Relaxed structures from a DFT study of Rh(CH2CHCH2)3 adsorbed on Rh(111) precovered with 5.7 NH per nm²

They can include metastable forms and reference structures, such as a clean host or a free molecule. Learned potentials proposed many of the starting structures, and made any amorphous part.

A slab (C9H24N9Rh101), relaxed in rev-vdW-DF2 with the first 50 atoms held:
143
Lattice="13.4753 0 0 -6.7377 11.67 0 0 0 27.5" pbc="T T F"
Rh 0 1.556 6
Rh 2.695 1.556 6
Rh 5.39 1.556 6
Rh 8.085 1.556 6
Rh 10.78 1.556 6
Rh -1.347 3.89 6
Rh 1.348 3.89 6
Rh 4.043 3.89 6
Rh 6.738 3.89 6
Rh 9.433 3.89 6
Rh -2.695 6.224 6
Rh 0 6.224 6
Rh 2.695 6.224 6
Rh 5.39 6.224 6
Rh 8.085 6.224 6
Rh -4.043 8.558 6
Rh -1.347 8.558 6
Rh 1.348 8.558 6
Rh 4.043 8.558 6
Rh 6.738 8.558 6
Rh -5.39 10.892 6
Rh -2.695 10.892 6
Rh 0 10.892 6
Rh 2.695 10.892 6
Rh 5.39 10.892 6
Rh 1.348 0.778 8.2
Rh 4.043 0.778 8.2
Rh 6.738 0.778 8.2
Rh 9.433 0.778 8.2
Rh 12.128 0.778 8.2
Rh 0 3.112 8.2
Rh 2.695 3.112 8.2
Rh 5.39 3.112 8.2
Rh 8.085 3.112 8.2
Rh 10.78 3.112 8.2
Rh -1.347 5.446 8.2
Rh 1.348 5.446 8.2
Rh 4.043 5.446 8.2
Rh 6.738 5.446 8.2
Rh 9.433 5.446 8.2
Rh -2.695 7.78 8.2
Rh 0 7.78 8.2
Rh 2.695 7.78 8.2
Rh 5.39 7.78 8.2
Rh 8.085 7.78 8.2
Rh -4.043 10.114 8.2
Rh -1.347 10.114 8.2
Rh 1.348 10.114 8.2
Rh 4.043 10.114 8.2
Rh 6.738 10.114 8.2
Rh 13.468 0.005 10.339
Rh 4.045 2.334 10.334
Rh -2.687 4.675 10.334
Rh 5.39 4.666 10.341
Rh 1.347 6.997 10.338
Rh -2.7 9.334 10.342
Rh 5.391 0.002 10.374
Rh 8.087 0.012 10.371
Rh 10.782 0.01 10.373
Rh 1.345 2.336 10.391
Rh 6.742 2.344 10.4
Rh 9.435 2.343 10.378
Rh 12.115 2.337 10.421
Rh 0.006 4.661 10.354
Rh 2.708 4.665 10.426
Rh 8.081 4.68 10.379
Rh -4.038 7.002 10.377
Rh -1.327 6.991 10.414
Rh 4.027 6.999 10.38
Rh 6.729 7.001 10.355
Rh -5.388 9.348 10.384
Rh -0.008 9.329 10.374
Rh 2.693 9.333 10.35
Rh 5.391 9.337 10.378
Rh -4.039 11.664 10.39
Rh 0.037 10.904 12.523
Rh -0.009 1.548 12.588
Rh 5.429 1.508 12.607
Rh 8.097 1.545 12.636
Rh 2.706 1.554 12.58
Rh 10.717 1.574 12.637
Rh 1.34 3.869 12.575
Rh 6.762 3.901 12.596
Rh 9.372 3.896 12.572
Rh -2.684 6.216 12.574
Rh 8.078 6.248 12.591
Rh 2.701 6.266 12.587
Rh 5.34 6.25 12.597
Rh 6.755 8.518 12.602
Rh -1.354 8.571 12.595
Rh 1.307 8.596 12.595
Rh 4.084 8.556 12.592
Rh -5.408 10.932 12.582
Rh -2.693 10.886 12.589
Rh 2.684 10.863 12.574
Rh -1.373 3.849 12.73
Rh -4.042 8.572 12.749
Rh 5.39 10.886 12.732
Rh 4.02 3.894 12.775
Rh -0.002 6.252 12.792
N 4.056 2.195 13.845
N 5.483 4.745 13.841
N 10.648 4.702 13.819
N 0.06 0.051 13.87
N 0.068 4.571 13.878
N 1.452 7.114 13.86
N 8.03 7.74 13.886
N -2.607 9.394 13.871
N 3.964 10.067 13.857
H 8.407 0.279 14.721
C 8.726 1.353 14.735
C 10.19 1.532 14.693
H 10.625 4.754 14.847
H 0.122 0.082 14.896
H 4.053 2.122 14.871
H 0.105 4.547 14.905
H 5.538 4.752 14.867
H 1.5 7.137 14.886
H 7.97 7.712 14.91
H -2.536 9.449 14.896
H 3.894 10.036 14.883
H 10.78 0.676 15.049
H 10.538 2.471 15.145
H 6.823 2.349 15.194
H 5.792 0.302 15.255
C 7.856 2.222 15.537
H 8.305 3.177 15.84
H 0.208 9.831 15.76
C 6.015 0.041 16.299
C -0.052 10.502 16.585
Rh 7.948 0.645 16.949
H 5.459 1.991 17.106
C 5.873 1.007 17.346
H 3.639 11.279 17.394
H 10.108 2.116 17.585
H -0.133 10.044 17.574
C 2.78 11.172 18.067
C 9.2 1.905 18.16
H 5.685 0.675 18.372
H 2.583 10.163 18.427
H 8.75 2.775 18.642
C 9.057 0.626 18.78
H 8.452 0.504 19.683

A slab (C9H24N9Rh101), relaxed in rev-vdW-DF2 with the first 50 atoms held:
143
Lattice="13.4753 0 0 -6.7377 11.67 0 0 0 27.5" pbc="T T F"
Rh 0 1.556 6
Rh 2.695 1.556 6
Rh 5.39 1.556 6
Rh 8.085 1.556 6
Rh 10.78 1.556 6
Rh -1.347 3.89 6
Rh 1.348 3.89 6
Rh 4.043 3.89 6
Rh 6.738 3.89 6
Rh 9.433 3.89 6
Rh -2.695 6.224 6
Rh 0 6.224 6
Rh 2.695 6.224 6
Rh 5.39 6.224 6
Rh 8.085 6.224 6
Rh -4.043 8.558 6
Rh -1.347 8.558 6
Rh 1.348 8.558 6
Rh 4.043 8.558 6
Rh 6.738 8.558 6
Rh -5.39 10.892 6
Rh -2.695 10.892 6
Rh 0 10.892 6
Rh 2.695 10.892 6
Rh 5.39 10.892 6
Rh 1.348 0.778 8.2
Rh 4.043 0.778 8.2
Rh 6.738 0.778 8.2
Rh 9.433 0.778 8.2
Rh 12.128 0.778 8.2
Rh 0 3.112 8.2
Rh 2.695 3.112 8.2
Rh 5.39 3.112 8.2
Rh 8.085 3.112 8.2
Rh 10.78 3.112 8.2
Rh -1.347 5.446 8.2
Rh 1.348 5.446 8.2
Rh 4.043 5.446 8.2
Rh 6.738 5.446 8.2
Rh 9.433 5.446 8.2
Rh -2.695 7.78 8.2
Rh 0 7.78 8.2
Rh 2.695 7.78 8.2
Rh 5.39 7.78 8.2
Rh 8.085 7.78 8.2
Rh -4.043 10.114 8.2
Rh -1.347 10.114 8.2
Rh 1.348 10.114 8.2
Rh 4.043 10.114 8.2
Rh 6.738 10.114 8.2
Rh 1.347 6.997 10.344
Rh 6.742 7.006 10.327
Rh 2.693 0.007 10.373
Rh 5.394 0.01 10.38
Rh 8.086 0.005 10.374
Rh 10.77 0.002 10.373
Rh 1.339 2.336 10.377
Rh 4.031 2.327 10.35
Rh 6.739 2.326 10.368
Rh 9.433 2.333 10.399
Rh -1.348 2.35 10.358
Rh 0.007 4.665 10.391
Rh 2.688 4.66 10.37
Rh 5.4 4.669 10.376
Rh 8.083 4.672 10.407
Rh 10.776 4.668 10.354
Rh -1.355 7 10.369
Rh 4.055 7.005 10.371
Rh 9.422 6.996 10.389
Rh -5.389 9.335 10.367
Rh -2.69 9.338 10.367
Rh 2.69 9.334 10.367
Rh 5.391 9.344 10.377
Rh -0.003 9.353 10.37
Rh 6.736 11.668 10.384
Rh 4.038 3.922 12.549
Rh 2.755 6.207 12.522
Rh 5.292 1.533 12.619
Rh 0.012 1.561 12.561
Rh 2.616 1.582 12.624
Rh 10.829 1.555 12.595
Rh -1.315 3.937 12.595
Rh 1.359 3.893 12.629
Rh 0.05 6.215 12.614
Rh -2.726 6.263 12.603
Rh 5.374 6.251 12.62
Rh 8.067 6.274 12.594
Rh -1.324 8.546 12.633
Rh 1.332 8.503 12.595
Rh 3.997 8.537 12.564
Rh -3.982 8.563 12.609
Rh 6.735 8.565 12.604
Rh -5.372 10.865 12.61
Rh -2.678 10.909 12.617
Rh -0.056 10.916 12.581
Rh 8.123 1.527 12.714
Rh 6.731 3.856 12.74
Rh 9.468 3.909 12.686
Rh 2.654 10.848 12.716
Rh 5.435 10.861 12.773
N 5.25 3.088 13.847
N -2.609 4.742 13.847
N 6.726 7.029 13.832
N -4.016 10.117 13.848
N 12.181 0.872 13.857
N 8.151 3.108 13.905
N 0.007 7.753 13.852
N 4.015 9.986 13.884
N 1.234 11.602 13.888
C 2.258 2.004 14.656
C 1.844 3.423 14.73
H 2.725 4.145 14.652
H 12.164 0.941 14.883
H 5.179 3.117 14.875
H 8.147 3.117 14.933
H -2.562 4.772 14.874
H 6.705 7.041 14.86
H 0.024 7.77 14.879
H 3.999 9.913 14.908
H -4.019 10.106 14.874
H 1.194 11.571 14.915
H 3.267 1.779 15.034
H 1.512 1.308 15.064
H 2.254 6.655 15.207
H 0.253 4.789 15.387
H 4.592 5.687 15.426
C 0.821 3.896 15.662
H 0.192 3.115 16.113
C 2.178 6.528 16.298
C 4.454 5.709 16.516
Rh 2.575 4.455 16.734
H 1.302 6.994 16.759
H 5.336 5.488 17.12
C 3.377 6.425 17.068
H 4.113 1.983 17.202
H 1.649 2.022 17.657
C 3.679 2.807 17.774
C 2.296 2.814 18.042
H 3.395 6.732 18.118
H 4.368 3.336 18.436
C 1.74 3.998 18.636
H 0.655 4.066 18.75
H 2.313 4.529 19.403

A slab (C9H24N9Rh101), relaxed in rev-vdW-DF2 with the first 50 atoms held:
143
Lattice="13.4753 0 0 -6.7377 11.67 0 0 0 27.5" pbc="T T F"
Rh 0 1.556 6
Rh 2.695 1.556 6
Rh 5.39 1.556 6
Rh 8.085 1.556 6
Rh 10.78 1.556 6
Rh -1.347 3.89 6
Rh 1.348 3.89 6
Rh 4.043 3.89 6
Rh 6.738 3.89 6
Rh 9.433 3.89 6
Rh -2.695 6.224 6
Rh 0 6.224 6
Rh 2.695 6.224 6
Rh 5.39 6.224 6
Rh 8.085 6.224 6
Rh -4.043 8.558 6
Rh -1.347 8.558 6
Rh 1.348 8.558 6
Rh 4.043 8.558 6
Rh 6.738 8.558 6
Rh -5.39 10.892 6
Rh -2.695 10.892 6
Rh 0 10.892 6
Rh 2.695 10.892 6
Rh 5.39 10.892 6
Rh 1.348 0.778 8.2
Rh 4.043 0.778 8.2
Rh 6.738 0.778 8.2
Rh 9.433 0.778 8.2
Rh 12.128 0.778 8.2
Rh 0 3.112 8.2
Rh 2.695 3.112 8.2
Rh 5.39 3.112 8.2
Rh 8.085 3.112 8.2
Rh 10.78 3.112 8.2
Rh -1.347 5.446 8.2
Rh 1.348 5.446 8.2
Rh 4.043 5.446 8.2
Rh 6.738 5.446 8.2
Rh 9.433 5.446 8.2
Rh -2.695 7.78 8.2
Rh 0 7.78 8.2
Rh 2.695 7.78 8.2
Rh 5.39 7.78 8.2
Rh 8.085 7.78 8.2
Rh -4.043 10.114 8.2
Rh -1.347 10.114 8.2
Rh 1.348 10.114 8.2
Rh 4.043 10.114 8.2
Rh 6.738 10.114 8.2
Rh 0 0 10.339
Rh 8.084 0.011 10.345
Rh 4.039 2.345 10.346
Rh -2.694 4.667 10.319
Rh 5.382 4.664 10.349
Rh 1.355 7.001 10.349
Rh 2.697 0 10.38
Rh 5.377 0 10.363
Rh 1.351 2.345 10.387
Rh 6.738 2.342 10.397
Rh 9.436 2.333 10.396
Rh 12.116 2.329 10.385
Rh -0.002 4.672 10.392
Rh 2.698 4.664 10.359
Rh 8.087 4.672 10.387
Rh -4.04 7 10.375
Rh -1.347 7.003 10.379
Rh 4.042 6.996 10.38
Rh 6.732 7 10.366
Rh -2.701 9.335 10.361
Rh -0.003 9.335 10.358
Rh 5.391 9.332 10.364
Rh 8.08 9.339 10.399
Rh 2.697 9.354 10.393
Rh 4.057 11.667 10.388
Rh 0.011 10.929 12.493
Rh 2.641 10.889 12.535
Rh 2.702 1.542 12.574
Rh 5.404 1.51 12.59
Rh 10.754 1.533 12.627
Rh -0.005 1.631 12.604
Rh 8.05 1.579 12.628
Rh -1.332 3.88 12.619
Rh 1.296 3.903 12.613
Rh 6.777 3.896 12.591
Rh 9.415 3.89 12.597
Rh -2.699 6.175 12.571
Rh 2.697 6.238 12.601
Rh 5.365 6.198 12.562
Rh 8.08 6.237 12.58
Rh 0.011 6.252 12.588
Rh 3.981 8.529 12.582
Rh 1.344 8.573 12.614
Rh -5.396 10.94 12.574
Rh -2.699 10.878 12.572
Rh 6.72 8.531 12.726
Rh -4.037 8.554 12.721
Rh -1.345 8.558 12.73
Rh 5.366 10.888 12.702
Rh 4.039 3.87 13.051
N 0.055 0.096 13.813
N 10.779 4.647 13.82
N 4.051 2.057 13.906
N 2.475 4.791 13.913
N 5.612 4.782 13.905
N 8.086 7.702 13.902
N 0.066 7.755 13.877
N 5.261 9.264 13.866
N -2.692 9.429 13.9
H 2.485 11.275 14.572
C 10.556 1.344 14.736
H 0.114 0.082 14.84
C 8.038 1.476 14.818
H -2.687 4.683 14.848
C 9.258 0.694 14.85
H 7.049 1.013 14.911
H 4.027 1.856 14.913
H 2.313 4.899 14.921
H 5.775 4.909 14.911
H 0.106 7.734 14.903
H 8.089 7.654 14.929
H 5.243 9.276 14.894
H -2.687 9.478 14.927
H 0.333 10.397 15.01
H 11.398 0.739 15.089
H 10.583 2.366 15.132
H 8.107 2.518 15.145
H 2.439 9.339 15.736
C 0.533 10.291 16.09
C 1.748 9.701 16.505
H -1.158 11.522 16.664
Rh 8.413 0.24 16.887
C -0.305 10.945 17.035
H 9.456 2.857 17.346
H 1.853 9.262 17.499
H 10.598 1.484 17.818
C 9.571 1.857 17.771
H -0.406 10.561 18.052
C 8.599 1.355 18.673
H 7.718 1.934 18.96
C 1.981 11.637 18.981
H 2.978 11.199 19.093
H 1.197 11.147 19.564

A slab (C9H24N9Rh101), relaxed in rev-vdW-DF2 with the first 50 atoms held:
143
Lattice="13.4753 0 0 -6.7377 11.67 0 0 0 27.5" pbc="T T F"
Rh 0 1.556 6
Rh 2.695 1.556 6
Rh 5.39 1.556 6
Rh 8.085 1.556 6
Rh 10.78 1.556 6
Rh -1.347 3.89 6
Rh 1.348 3.89 6
Rh 4.043 3.89 6
Rh 6.738 3.89 6
Rh 9.433 3.89 6
Rh -2.695 6.224 6
Rh 0 6.224 6
Rh 2.695 6.224 6
Rh 5.39 6.224 6
Rh 8.085 6.224 6
Rh -4.043 8.558 6
Rh -1.347 8.558 6
Rh 1.348 8.558 6
Rh 4.043 8.558 6
Rh 6.738 8.558 6
Rh -5.39 10.892 6
Rh -2.695 10.892 6
Rh 0 10.892 6
Rh 2.695 10.892 6
Rh 5.39 10.892 6
Rh 1.348 0.778 8.2
Rh 4.043 0.778 8.2
Rh 6.738 0.778 8.2
Rh 9.433 0.778 8.2
Rh 12.128 0.778 8.2
Rh 0 3.112 8.2
Rh 2.695 3.112 8.2
Rh 5.39 3.112 8.2
Rh 8.085 3.112 8.2
Rh 10.78 3.112 8.2
Rh -1.347 5.446 8.2
Rh 1.348 5.446 8.2
Rh 4.043 5.446 8.2
Rh 6.738 5.446 8.2
Rh 9.433 5.446 8.2
Rh -2.695 7.78 8.2
Rh 0 7.78 8.2
Rh 2.695 7.78 8.2
Rh 5.39 7.78 8.2
Rh 8.085 7.78 8.2
Rh -4.043 10.114 8.2
Rh -1.347 10.114 8.2
Rh 1.348 10.114 8.2
Rh 4.043 10.114 8.2
Rh 6.738 10.114 8.2
Rh 5.39 4.664 10.312
Rh -1.357 7.002 10.347
Rh 2.703 9.339 10.347
Rh 2.698 0.016 10.382
Rh 5.386 -0.001 10.358
Rh 8.084 0.011 10.381
Rh 10.784 0.001 10.406
Rh 1.344 2.336 10.383
Rh 4.042 2.328 10.384
Rh 6.731 2.333 10.393
Rh 9.429 2.337 10.363
Rh 12.121 2.335 10.361
Rh -2.693 4.666 10.387
Rh 0.001 4.667 10.372
Rh 2.687 4.67 10.363
Rh 8.083 4.669 10.384
Rh -4.045 7.009 10.38
Rh 1.343 7.005 10.364
Rh 4.051 6.999 10.373
Rh 6.737 6.992 10.396
Rh -2.689 9.337 10.387
Rh -0.007 9.341 10.388
Rh 5.394 9.34 10.351
Rh 8.079 9.338 10.358
Rh -6.736 11.666 10.374
Rh -1.294 3.893 12.511
Rh 2.67 6.256 12.524
Rh 0.01 1.544 12.582
Rh 5.386 1.538 12.561
Rh 2.646 1.642 12.628
Rh 8.099 1.616 12.565
Rh 1.344 3.899 12.644
Rh 4.024 3.899 12.557
Rh 6.687 3.877 12.603
Rh 0.045 6.207 12.593
Rh 5.388 6.208 12.601
Rh 8.099 6.265 12.602
Rh -1.342 8.506 12.573
Rh 1.399 8.538 12.605
Rh 4.053 8.513 12.606
Rh 6.737 8.515 12.608
Rh -4.084 8.599 12.603
Rh -5.348 10.916 12.59
Rh 2.648 10.855 12.577
Rh 10.779 1.547 12.722
Rh 9.433 3.91 12.727
Rh -2.687 6.233 12.729
Rh -2.69 10.89 12.73
Rh 0.004 10.887 12.747
Rh 5.403 10.871 12.721
N 5.341 4.658 13.821
N 5.388 0.098 13.901
N 12.204 0.813 13.892
N 9.371 2.305 13.9
N 9.368 5.51 13.909
N -1.238 7.009 13.851
N 5.393 9.224 13.857
N 1.404 10.043 13.882
N -4.106 10.102 13.884
C 2.414 2.147 14.669
C 1.756 3.475 14.73
H 2.507 4.347 14.694
H 5.284 4.656 14.849
H 5.376 0.142 14.928
H 12.24 0.846 14.919
H 9.319 2.279 14.926
H 9.343 5.527 14.935
H -1.165 7.047 14.876
H 5.372 9.129 14.88
H 1.464 9.984 14.905
H -4.161 10.073 14.909
H 3.459 2.132 15.014
H 1.816 1.342 15.123
H 1.241 6.825 15.232
H -0.12 4.462 15.329
H 3.759 6.597 15.395
C 0.645 3.744 15.643
H 0.215 2.859 16.137
C 1.221 6.647 16.318
C 3.639 6.515 16.484
Rh 2.203 4.761 16.678
H 0.257 6.818 16.806
H 4.375 2.826 17.064
H 4.56 6.537 17.071
C 2.412 6.862 17.078
H 2.014 2.17 17.603
C 3.75 3.487 17.669
C 2.429 3.108 17.981
H 2.362 7.122 18.139
H 4.287 4.183 18.317
C 1.585 4.088 18.604
H 0.528 3.851 18.75
H 2.011 4.758 19.358

A slab (C9H24N9Rh101), relaxed in rev-vdW-DF2 with the first 50 atoms held:
143
Lattice="13.4753 0 0 -6.7377 11.67 0 0 0 27.5" pbc="T T F"
Rh 0 1.556 6
Rh 2.695 1.556 6
Rh 5.39 1.556 6
Rh 8.085 1.556 6
Rh 10.78 1.556 6
Rh -1.347 3.89 6
Rh 1.348 3.89 6
Rh 4.043 3.89 6
Rh 6.738 3.89 6
Rh 9.433 3.89 6
Rh -2.695 6.224 6
Rh 0 6.224 6
Rh 2.695 6.224 6
Rh 5.39 6.224 6
Rh 8.085 6.224 6
Rh -4.043 8.558 6
Rh -1.347 8.558 6
Rh 1.348 8.558 6
Rh 4.043 8.558 6
Rh 6.738 8.558 6
Rh -5.39 10.892 6
Rh -2.695 10.892 6
Rh 0 10.892 6
Rh 2.695 10.892 6
Rh 5.39 10.892 6
Rh 1.348 0.778 8.2
Rh 4.043 0.778 8.2
Rh 6.738 0.778 8.2
Rh 9.433 0.778 8.2
Rh 12.128 0.778 8.2
Rh 0 3.112 8.2
Rh 2.695 3.112 8.2
Rh 5.39 3.112 8.2
Rh 8.085 3.112 8.2
Rh 10.78 3.112 8.2
Rh -1.347 5.446 8.2
Rh 1.348 5.446 8.2
Rh 4.043 5.446 8.2
Rh 6.738 5.446 8.2
Rh 9.433 5.446 8.2
Rh -2.695 7.78 8.2
Rh 0 7.78 8.2
Rh 2.695 7.78 8.2
Rh 5.39 7.78 8.2
Rh 8.085 7.78 8.2
Rh -4.043 10.114 8.2
Rh -1.347 10.114 8.2
Rh 1.348 10.114 8.2
Rh 4.043 10.114 8.2
Rh 6.738 10.114 8.2
Rh -0.001 0.002 10.333
Rh 2.681 0.007 10.38
Rh 5.389 0.008 10.366
Rh 8.086 0 10.387
Rh 10.782 0.001 10.366
Rh 1.342 2.329 10.361
Rh 4.049 2.337 10.364
Rh 6.74 2.334 10.352
Rh 9.431 2.334 10.359
Rh 12.127 2.33 10.39
Rh -2.694 4.672 10.367
Rh -0.002 4.668 10.385
Rh 2.69 4.675 10.362
Rh 5.389 4.663 10.385
Rh 8.084 4.666 10.371
Rh -4.04 7.005 10.354
Rh -1.348 7.002 10.396
Rh 1.339 7.003 10.353
Rh 4.036 7.002 10.369
Rh 6.74 6.997 10.363
Rh -2.713 9.337 10.367
Rh 0.007 9.331 10.357
Rh 2.691 9.333 10.387
Rh 5.389 9.341 10.355
Rh 8.077 9.34 10.396
Rh 9.423 3.903 12.501
Rh -0.037 1.581 12.611
Rh 2.751 1.558 12.62
Rh 5.41 1.584 12.604
Rh 10.757 1.601 12.613
Rh 1.359 3.834 12.605
Rh -1.341 3.863 12.614
Rh 4.024 3.956 12.617
Rh 6.726 3.953 12.602
Rh 2.681 6.241 12.599
Rh 5.373 6.219 12.627
Rh 8.088 6.193 12.62
Rh 6.712 8.546 12.594
Rh -4.092 8.57 12.615
Rh -1.362 8.623 12.578
Rh 1.385 8.588 12.604
Rh 4.058 8.619 12.619
Rh -5.351 10.893 12.608
Rh -2.726 10.935 12.629
Rh -0.015 10.858 12.598
Rh 2.698 10.879 12.629
Rh 5.4 10.912 12.606
Rh 8.074 1.562 12.73
Rh -2.696 6.242 12.73
Rh 0.002 6.233 12.711
N 0.024 0.008 13.805
N 2.717 3.113 13.849
N 5.372 7.788 13.844
N -1.381 10.145 13.829
N 9.49 0.756 13.874
N 6.673 2.43 13.851
N -1.349 5.367 13.897
N 9.346 7.047 13.867
N 1.42 7.064 13.851
H 0.004 0.008 14.832
H 9.539 0.755 14.899
H 6.604 2.447 14.877
H 2.698 3.125 14.875
H -1.34 5.342 14.924
H 1.492 7.1 14.876
H 9.272 7.079 14.892
H 5.386 7.808 14.87
H -1.367 10.124 14.864
H -3.526 9.85 15.477
H -0.665 7.979 15.737
H 5.179 0.503 15.772
H 6.992 0.184 15.905
H 0.573 9.336 15.874
C 6.026 0.251 16.416
C -0.166 8.709 16.381
C -3.453 9.987 16.56
H -2.944 7.909 16.933
H -4.019 10.834 16.955
C -3.178 8.878 17.39
Rh -1.435 10.113 17.566
C 5.976 0.498 17.801
C -0.073 8.477 17.774
H 3.819 0.691 17.999
H -0.549 7.595 18.212
H 1.21 10.161 18.247
H 6.904 0.581 18.372
C 4.743 0.377 18.489
C 0.418 9.506 18.617
C -2.941 9.072 18.777
H -3.494 9.84 19.32
H -2.613 8.225 19.384
H 4.74 0.445 19.578
H 0.391 9.368 19.7
